Relaxed structures from a DFT study of the reaction P=O + H2O → P(OH)-OH of one molecule with one P=O bond in borophosphosilicate glass with three B and two P to 14 Si (modelled as Si28B6P4O75)

They can include metastable forms, forms that only their symmetry keeps from distorting, and reference structures, such as a clean host or a free molecule. Many lattices were held, and may come from another functional. Learned potentials proposed many of the starting structures, and made any amorphous part.

A cell of the film with the gas or its products, at a minimum along the reaction's path (6 B, 2 H, 76 O, 4 P and 28 Si atoms), relaxed in r2SCAN+rVV10:
116
Lattice="11.586 -0.1033 0.2494 -0.1051 11.793 0.2544 0.2481 0.2535 11.7058" pbc="T T T"
O 8.413 1.182 0.436
Si 7.298 2.369 0.417
O 0.038 9.62 0.468
Si 1.871 6.938 0.731
O 2.222 8.553 0.74
O 5.913 1.767 1.029
O 0.304 6.751 1.023
O 1.937 11.02 0.967
O 9.592 8.004 1.105
Si 5.474 10.313 1.188
O 7.796 3.62 1.288
B 5.992 7.636 1.327
O 7.066 10.647 1.259
O 5.251 8.766 1.578
O 0.097 0.875 1.672
O 9.608 5.422 1.726
Si 10.401 6.807 1.847
O 2.756 6.229 1.892
Si 1.447 0.048 1.999
O 10.039 2.836 2.344
Si 8.972 4.052 2.311
O 4.805 11.319 2.275
Si 5.542 0.987 2.4
O 2.573 1.115 2.367
O 6.155 6.764 2.364
O 9.356 0.255 2.94
Si 10.527 1.39 2.869
O 6.853 0.873 3.308
O 4.547 1.858 3.331
B 3.194 1.722 3.403
O 10.588 7.26 3.421
O 1.051 10.796 3.444
Si 2.735 6.218 3.516
O 8.31 4.319 3.751
Si 5.699 7.042 3.912
O 1.388 7.088 3.918
Si 8.129 0.215 3.998
O 4.087 6.896 4.067
O 2.566 4.774 4.177
O 11.015 1.589 4.422
O 11.301 5.037 4.403
P 11.489 6.481 4.449
O 6.085 8.523 4.387
O 2.529 2.213 4.479
B 1.432 10.46 4.708
O 6.517 5.998 4.812
O 7.713 10.512 4.752
Si 7.551 4.795 5.087
O 2.676 10.793 5.162
O 8.56 1.145 5.257
Si 2.829 3.606 5.257
Si 6.507 9.671 5.422
O 0.507 9.797 5.465
Si 10.034 1.616 5.713
O 6.731 3.549 5.694
O 4.368 3.773 5.717
O 5.254 10.671 5.673
O 11.155 7.186 5.783
B 5.512 3.143 6.136
O 8.667 5.257 6.185
Si 3.783 10.694 6.35
Si 0.34 8.468 6.358
O 10.018 3.016 6.473
O 1.838 3.61 6.538
O 10.561 0.497 6.786
O 1.784 7.936 6.793
O 7.01 8.998 6.805
O 5.476 2.095 7
O 3.726 0.174 7.059
O 3.64 9.351 7.224
Si 9.412 4.288 7.254
B 2.807 8.355 7.61
O 0.938 1.379 7.766
O 10.948 8.635 7.835
Si 4.387 1.359 7.94
Si 1.738 2.82 7.953
O 10.659 5.009 8.021
P 11.109 0.676 8.238
O 8.3 3.822 8.322
O 3.205 2.352 8.429
Si 7.308 9.315 8.357
O 8.783 9.984 8.508
O 1.058 5.952 8.813
O 3.034 7.72 8.777
O 5.821 4.429 8.914
Si 10.307 9.633 8.896
O 6.148 10.303 8.89
O 11.222 10.996 8.931
O 0.888 3.67 9.016
O 3.578 5.189 9.059
O 5.173 0.814 9.234
O 10.25 1.427 9.159
O 7.305 7.966 9.237
B 4.898 5.338 9.35
P 11.394 4.829 9.426
Si 2.483 6.348 9.431
Si 7.332 4.224 9.524
H 10.415 2.869 9.885
O 5.29 6.436 10.088
Si 5.945 11.397 10.065
O 10.389 3.81 10.206
O 7.761 5.627 10.262
O 10.407 8.929 10.337
O 10.886 5.988 10.436
Si 6.81 6.944 10.375
O 2.057 10.225 10.353
O 7.446 11.811 10.528
O 7.241 3.059 10.615
H 10.094 5.662 10.898
O 2.458 6.522 11.034
O 5.195 10.807 11.382
O 6.819 7.661 11.816
P 1.787 10.061 11.77
Si 10.388 9.448 11.854
O 9.613 10.849 11.868
Si 8.267 11.712 11.923

A cell of the film after the reaction (6 B, 2 H, 76 O, 4 P and 28 Si atoms), relaxed in r2SCAN+rVV10:
116
Lattice="11.586 -0.1033 0.2494 -0.1051 11.793 0.2544 0.2481 0.2535 11.7058" pbc="T T T"
O 8.418 1.185 0.433
Si 7.304 2.373 0.409
O 0.045 9.623 0.469
Si 1.87 6.937 0.726
O 2.231 8.55 0.718
O 5.919 1.78 1.03
O 0.306 6.766 1.036
O 1.945 11.015 0.98
O 9.593 8.013 1.106
Si 5.485 10.321 1.186
O 7.812 3.627 1.271
B 5.987 7.638 1.323
O 7.078 10.648 1.252
O 5.257 8.774 1.576
O 0.109 0.88 1.684
O 9.614 5.428 1.723
O 2.759 6.234 1.888
Si 10.4 6.818 1.852
Si 1.452 0.042 2.011
O 10.045 2.84 2.348
Si 8.977 4.055 2.307
O 4.821 11.327 2.276
Si 5.55 0.998 2.4
O 2.583 1.101 2.386
O 6.149 6.766 2.36
O 9.366 0.259 2.946
Si 10.536 1.395 2.876
O 6.864 0.888 3.302
O 4.555 1.866 3.334
B 3.203 1.725 3.412
O 10.578 7.268 3.427
Si 2.734 6.227 3.513
O 1.046 10.788 3.451
O 8.304 4.321 3.741
Si 5.697 7.047 3.909
O 1.384 7.096 3.908
Si 8.134 0.224 3.999
O 4.084 6.91 4.064
O 2.565 4.787 4.182
O 11.019 1.597 4.431
O 11.304 5.035 4.376
P 11.488 6.479 4.441
O 6.094 8.524 4.387
O 2.536 2.224 4.483
B 1.422 10.447 4.716
O 6.511 5.996 4.807
O 7.708 10.523 4.751
Si 7.547 4.794 5.079
O 2.665 10.778 5.175
O 8.561 1.158 5.257
Si 2.829 3.618 5.261
Si 6.508 9.675 5.422
O 0.493 9.784 5.468
Si 10.035 1.623 5.719
O 6.729 3.548 5.686
O 4.368 3.79 5.722
O 5.247 10.664 5.674
O 11.161 7.165 5.787
B 5.509 3.15 6.135
O 8.665 5.255 6.175
Si 0.339 8.452 6.359
Si 3.779 10.69 6.356
O 10.024 3.02 6.487
O 1.837 3.616 6.542
O 10.548 0.495 6.79
O 1.792 7.937 6.785
O 7.017 9.006 6.804
O 5.468 2.103 6.998
O 3.724 0.177 7.055
O 3.64 9.354 7.243
Si 9.401 4.293 7.256
B 2.801 8.359 7.619
O 0.931 1.382 7.755
O 10.946 8.607 7.838
Si 4.383 1.362 7.939
Si 1.733 2.819 7.952
O 10.637 5.023 8.034
P 11.112 0.66 8.237
O 8.276 3.822 8.308
O 3.198 2.349 8.433
Si 7.314 9.317 8.358
O 8.792 9.979 8.514
O 1.041 5.949 8.797
O 3.005 7.73 8.793
O 5.802 4.424 8.914
Si 10.317 9.619 8.894
O 6.156 10.309 8.889
O 11.243 10.976 8.906
O 0.883 3.664 9.022
O 3.563 5.195 9.045
O 5.174 0.817 9.23
O 10.255 1.388 9.178
O 7.303 7.967 9.234
B 4.883 5.341 9.34
P 11.386 4.812 9.43
Si 2.462 6.346 9.427
Si 7.316 4.221 9.518
H 10.391 2.846 9.859
O 5.278 6.444 10.07
Si 5.949 11.404 10.062
O 10.361 3.787 10.178
O 7.745 5.624 10.253
O 10.423 8.923 10.338
Si 6.798 6.944 10.366
O 2.059 10.253 10.354
O 10.922 5.937 10.494
O 7.451 11.821 10.523
O 7.237 3.054 10.607
H 10.155 5.593 10.983
O 2.44 6.503 11.033
O 5.202 10.816 11.381
O 6.806 7.656 11.81
P 1.793 10.068 11.769
Si 10.395 9.452 11.852
O 9.621 10.853 11.854
Si 8.275 11.717 11.915

A cell of the film after the reaction (6 B, 2 H, 76 O, 4 P and 28 Si atoms), relaxed in r2SCAN+rVV10:
116
Lattice="11.787 -0.1262 0.1582 -0.1263 11.8653 0.0899 0.1592 0.0905 11.5547" pbc="T T T"
Si 3.991 11.742 0.23
Si 10.954 9.572 0.273
H 9.94 4.91 0.377
O 9.73 10.583 0.505
O 4.95 1.189 0.551
Si 5.31 2.754 0.557
O 8.302 0.783 0.835
O 1.72 3.382 0.97
O 8.613 3.131 1.174
Si 5.603 7.244 1.319
O 3.927 10.735 1.486
B 8.606 1.842 1.637
O 4.626 8.474 1.613
O 11.27 8.746 1.612
O 4.928 5.849 1.841
O 0.041 0.107 1.892
O 7.048 7.49 1.97
O 5.445 3.407 2.08
B 4.198 9.627 2.212
P 2.295 3.097 2.409
O 2.997 1.839 2.568
O 3.199 4.386 2.692
P 4.788 4.626 2.807
B 8.121 7.264 2.762
O 8.907 1.665 2.943
O 8.625 6.008 2.929
B 11.538 8.734 2.925
O 1.078 3.307 3.346
O 0.167 7.698 3.327
O 8.738 8.318 3.404
O 8.307 10.929 3.525
P 11.657 11.405 3.526
O 3.997 9.655 3.576
O 10.491 4.319 3.687
O 11.426 9.857 3.747
Si 9.05 0.454 3.988
O 5.244 4.85 4.164
Si 9.366 5.372 4.223
O 6.453 9.136 4.222
Si 8.018 9.506 4.236
O 1.163 11.804 4.184
O 10.644 0.192 4.306
Si 0.091 4.16 4.314
O 0.785 5.571 4.737
Si 5.012 9.521 4.824
Si 11.767 6.869 4.93
O 10.196 6.478 5.095
O 8.27 4.681 5.163
O 8.322 0.903 5.325
O 5.171 10.901 5.628
O 3.236 0.625 5.734
Si 1.626 11.862 5.749
O 11.508 3.151 5.774
O 8.54 9.642 5.763
O 0.456 7.981 5.931
O 4.545 8.404 5.879
O 5.819 1.466 6.16
Si 4.706 0.306 6.334
O 0.716 0.963 6.413
O 1.551 10.373 6.363
Si 7.399 1.391 6.547
Si 7.798 4.408 6.679
Si 0.399 2.482 6.842
O 6.298 4.94 6.908
O 7.902 2.839 7
Si 1.182 8.937 7.009
B 8.499 9.013 6.978
O 8.521 7.655 7.052
O 1.781 3.223 7.203
Si 4.123 8.173 7.422
O 2.52 8.195 7.496
O 7.613 0.319 7.732
O 8.799 5.154 7.717
O 4.651 6.749 7.889
O 4.018 4.198 8.041
O 4.43 11.874 8.004
Si 5.225 5.263 8.054
O 8.442 9.73 8.135
O 11.222 2.285 8.312
Si 8.931 6.661 8.276
O 0.197 9.087 8.282
Si 2.465 4.011 8.409
O 4.723 9.307 8.424
O 10.088 11.735 8.423
O 1.726 5.453 8.643
Si 8.538 11.266 8.622
O 10.455 6.859 8.737
Si 4.181 10.69 9.076
Si 11.128 0.91 9.192
O 0.851 0.537 9.301
O 2.577 10.554 9.321
H 9.335 3.471 9.466
O 5.934 5.205 9.505
O 7.923 6.927 9.514
Si 11.449 7.86 9.513
O 2.294 3.203 9.825
O 8.5 3.182 9.873
B 1.647 6.067 9.871
O 0.889 7.176 10.04
O 8.188 11.372 10.199
Si 1.634 11.437 10.312
Si 6.84 6.163 10.425
O 4.852 11.079 10.501
O 10.384 1.083 10.62
O 10.642 8.608 10.687
O 2.332 5.538 10.955
O 9.813 4.558 11.121
O 2.772 0.375 11.209
Si 2.71 3.969 11.195
O 0.688 10.459 11.152
Si 9.284 0.065 11.28
P 8.32 3.824 11.316
O 5.949 7.204 11.273
O 6.864 2.998 11.371
O 4.275 3.728 11.457
O 7.581 5.223 11.536

A cell of the film with the gas or its products, at a minimum along the reaction's path (6 B, 2 H, 76 O, 4 P and 28 Si atoms), relaxed in r2SCAN+rVV10:
116
Lattice="11.787 -0.1262 0.1582 -0.1263 11.8653 0.0899 0.1592 0.0905 11.5547" pbc="T T T"
Si 3.991 11.615 0.198
O 9.74 10.558 0.446
O 4.971 1.053 0.532
Si 5.203 2.627 0.486
O 8.399 0.839 0.778
O 1.642 3.39 0.878
O 8.522 3.189 1.157
Si 5.675 7.207 1.276
O 11.284 8.74 1.545
O 3.907 10.632 1.474
B 8.675 1.886 1.6
O 4.637 8.386 1.565
O 0.072 0.128 1.831
O 5.03 5.782 1.782
O 5.438 3.328 1.965
O 7.088 7.523 1.959
B 4.211 9.524 2.195
P 2.26 3.093 2.29
O 2.986 1.845 2.42
O 3.2 4.378 2.544
P 4.791 4.55 2.692
B 8.161 7.294 2.756
O 9.022 1.703 2.889
B 11.526 8.736 2.862
O 8.611 6.028 2.952
O 1.085 3.309 3.269
O 0.11 7.691 3.278
O 8.802 8.351 3.373
O 8.37 10.977 3.51
P 11.707 11.412 3.462
O 4.047 9.533 3.564
O 10.473 4.299 3.652
O 11.449 9.868 3.676
Si 9.131 0.501 3.956
O 5.219 4.699 4.073
O 1.23 11.784 4.102
Si 0.085 4.142 4.247
Si 9.352 5.345 4.214
O 6.527 9.168 4.175
Si 8.087 9.544 4.21
O 10.72 0.214 4.267
O 0.789 5.564 4.642
Si 5.076 9.44 4.812
Si 11.751 6.861 4.88
O 8.248 4.633 5.129
O 10.2 6.431 5.098
O 8.403 0.996 5.278
H 4.06 5.305 5.257
H 2.536 5.586 5.42
O 5.154 10.816 5.629
O 3.284 0.6 5.681
O 11.558 3.138 5.714
O 8.6 9.676 5.741
Si 1.676 11.841 5.676
O 3.383 5.633 5.886
O 0.497 7.95 5.87
O 4.724 8.278 5.865
O 5.858 1.402 6.071
Si 4.739 0.259 6.303
O 0.773 0.956 6.324
O 1.588 10.349 6.277
Si 7.428 1.396 6.497
Si 7.769 4.409 6.657
Si 0.483 2.476 6.772
O 6.26 4.958 6.857
Si 1.242 8.914 6.935
O 7.837 2.848 7.019
O 8.572 7.69 7.03
B 8.561 9.046 6.96
O 1.88 3.222 7.081
Si 4.193 8.096 7.385
O 2.589 8.183 7.398
O 8.78 5.183 7.644
O 7.649 0.299 7.654
O 4.47 11.867 7.984
Si 5.263 5.242 8.09
O 4.716 6.75 8.061
O 8.526 9.757 8.119
O 4.101 4.133 8.203
Si 8.992 6.661 8.222
O 0.256 9.073 8.207
O 11.345 2.301 8.256
Si 2.503 4.014 8.321
O 4.77 9.291 8.339
O 10.135 11.798 8.36
O 1.774 5.465 8.541
Si 8.6 11.305 8.574
O 10.531 6.826 8.656
Si 4.216 10.643 9.018
Si 11.206 0.943 9.137
O 0.922 0.511 9.203
O 2.611 10.503 9.256
Si 11.504 7.847 9.436
O 6.105 5.141 9.478
O 8.049 6.934 9.514
O 2.187 3.19 9.72
B 1.699 6.065 9.773
O 0.954 7.179 9.964
O 8.969 3.41 10.142
O 8.245 11.452 10.147
Si 1.661 11.396 10.23
Si 6.977 6.131 10.392
O 4.869 10.974 10.473
O 10.524 1.048 10.599
O 10.676 8.586 10.605
O 2.374 5.513 10.857
Si 2.638 3.923 11.085
O 0.695 10.444 11.074
Si 9.37 0.089 11.23
O 2.799 0.304 11.16
O 6.737 2.917 11.208
O 6.059 7.148 11.242
P 8.113 3.666 11.286
O 4.186 3.582 11.372
O 7.727 5.173 11.514
Si 11.126 9.642 11.752

A cell of the film after the reaction (6 B, 2 H, 76 O, 4 P and 28 Si atoms), relaxed in r2SCAN+rVV10:
116
Lattice="11.787 -0.1262 0.1582 -0.1263 11.8653 0.0899 0.1592 0.0905 11.5547" pbc="T T T"
Si 10.932 9.584 0.251
Si 3.993 11.672 0.251
O 9.703 10.585 0.513
O 4.927 1.126 0.626
Si 5.2 2.707 0.581
O 8.353 0.864 0.797
O 1.626 3.434 0.952
O 8.514 3.219 1.138
Si 5.553 7.114 1.324
O 3.939 10.633 1.482
B 8.64 1.923 1.605
O 4.531 8.333 1.593
O 11.271 8.767 1.587
O 4.945 5.676 1.731
O 0.064 0.155 1.858
O 5.509 3.409 2.026
O 6.974 7.511 1.987
B 4.172 9.498 2.198
P 2.233 3.228 2.387
O 2.98 1.987 2.568
O 3.134 4.525 2.591
B 8.065 7.315 2.754
O 8.978 1.748 2.899
P 4.765 4.531 2.921
B 11.502 8.769 2.906
O 8.563 6.065 2.964
O 1.026 3.39 3.337
O 0.089 7.734 3.333
O 8.717 8.392 3.34
O 8.318 11.023 3.522
P 11.674 11.449 3.49
O 3.989 9.54 3.57
O 10.435 4.365 3.709
O 11.407 9.908 3.711
H 4.259 2.64 3.916
O 5.428 5.587 3.922
Si 9.09 0.544 3.963
O 1.191 11.822 4.145
O 4.617 3.504 4.197
Si 9.311 5.418 4.234
O 6.473 9.217 4.211
Si 8.035 9.581 4.204
O 10.679 0.259 4.277
Si 0.04 4.221 4.326
H 5.521 5.221 4.823
O 0.735 5.629 4.751
Si 5.01 9.467 4.816
Si 11.705 6.919 4.941
O 10.138 6.513 5.126
O 8.201 4.695 5.151
O 8.371 1.041 5.293
Si 1.759 0.037 5.626
O 3.244 0.671 5.713
O 8.574 9.702 5.731
O 5.063 10.835 5.651
O 11.489 3.198 5.779
O 0.414 8.042 5.924
O 4.645 8.31 5.88
O 5.833 1.405 6.107
Si 4.692 0.286 6.334
O 1.556 10.42 6.344
O 0.724 1.014 6.357
Si 7.405 1.422 6.522
Si 7.741 4.446 6.677
Si 0.423 2.526 6.821
O 6.202 4.987 6.805
O 7.79 2.888 7.036
O 8.484 7.725 7.035
Si 1.184 8.984 6.985
B 8.525 9.082 6.951
O 1.823 3.266 7.137
O 2.536 8.233 7.419
Si 4.14 8.171 7.413
O 7.654 0.339 7.685
O 8.704 5.235 7.69
O 4.548 0.022 7.92
O 4.608 6.746 7.959
O 4.032 4.189 8.107
Si 5.221 5.271 8.068
O 8.527 9.794 8.111
Si 8.916 6.726 8.248
O 10.266 -0.044 8.31
O 11.312 2.336 8.322
O 0.221 9.13 8.275
Si 2.453 4.03 8.389
O 4.74 9.317 8.399
O 1.738 5.488 8.597
Si 8.603 11.332 8.597
O 10.455 6.902 8.677
Si 4.193 10.688 9.074
Si 11.196 0.968 9.193
O 0.921 0.555 9.258
O 2.595 10.528 9.331
O 6.058 5.188 9.445
O 7.962 7.002 9.528
Si 11.445 7.892 9.479
O 2.207 3.226 9.797
B 1.645 6.095 9.829
O 0.883 7.198 9.998
O 8.92 3.382 10.119
O 8.24 11.455 10.169
Si 1.643 11.431 10.297
Si 6.915 6.163 10.409
O 4.872 11.067 10.5
O 10.507 1.056 10.652
O 10.627 8.624 10.657
O 2.325 5.558 10.913
O 0.653 10.483 11.115
O 2.782 0.33 11.23
O 6.699 2.94 11.225
Si 2.633 3.979 11.171
Si 9.339 0.104 11.269
P 8.082 3.674 11.268
O 5.976 7.134 11.272
O 4.176 3.638 11.443
O 7.718 5.188 11.47
